TlIBr6 (P-1)

TlIBr6 was built from KIBr6 (P1; itself a constructed crystal) by replacing K by Tl.

The geometry is from r2SCAN (VASP, 450 eV cutoff) under symmetry constraints. Single-point runs followed with the hybrid HSE06 (VASP) and LAK (VASP). Values from PBEsol (VASP) follow a separate relaxation.

Computing times, on virtual CPUs of a shared Intel Xeon server
Method | k-points | One run
r2SCAN (VASP) | 5×4×3 | not given
r2SCAN (GPAW) | 5×4×3 | 4 min on 8 CPUs
PBEsol (VASP) | 5×4×3 | not given
LAK (VASP) | 5×4×3 | not given
MGGAC (VASP) | 5×4×3 | not given
RS-DDH (VASP) | 3×2×2 | not given
HSE06 (VASP) | 4×3×2 | not given
One run is the wall time to compute the 8-atom cell from scratch, at fixed geometry with those k-points, plus any analysis of its bands, orbitals and charges, which differs between methods. One run of RS-DDH (VASP) leaves out the run for its permittivity. Semilocal runs correct the energies, forces and stresses of HSE06 (VASP) for a coarse k-mesh, and a single run's time leaves them out.

Spin-orbit coupling is left out of the properties listed below, though the crystal holds I and Tl. The formation energy's elemental references include the Br2 molecule and the I2 molecule. The HSE06 k-mesh is coarse, which can put its gap about 0.05 eV off.

The crystal is triclinic (P-1). Its primitive cell in fractional coordinates:
a, b, c = 5.409, 7.507, 8.32 Å; α, β, γ = 102.6°, 87.89°, 114.04°
Tl 0.0046 0.0086 0.9976
Br 0.2046 0.5723 0.0862
Br 0.295 0.2551 0.6745
Br 0.4384 0.8254 0.7505
Br 0.5708 0.1918 0.2447
Br 0.7142 0.7621 0.3207
Br 0.8046 0.4449 0.909
I 0.5046 0.0086 0.4976

I has 4 Br at 2.69 to 2.70 Å.

Band gap (eV): r2SCAN gives 1.86, HSE06 gives 2.52, PBEsol gives 1.50, LAK gives 2.02
Formation energy (eV/atom): r2SCAN gives −0.460, PBEsol gives −0.452
Volume per atom (Å³): r2SCAN gives 37.57, PBEsol gives 35.47
Harmonic-mean hole mass (m_e): r2SCAN gives 1.10, PBEsol gives 1.11

In r2SCAN the gap is indirect; the valence edge is mainly Br p and I p; the conduction edge is mainly Br p and I p. The machine-learned potential PET-OMat-S has no result, as it relaxes the parent to another structure.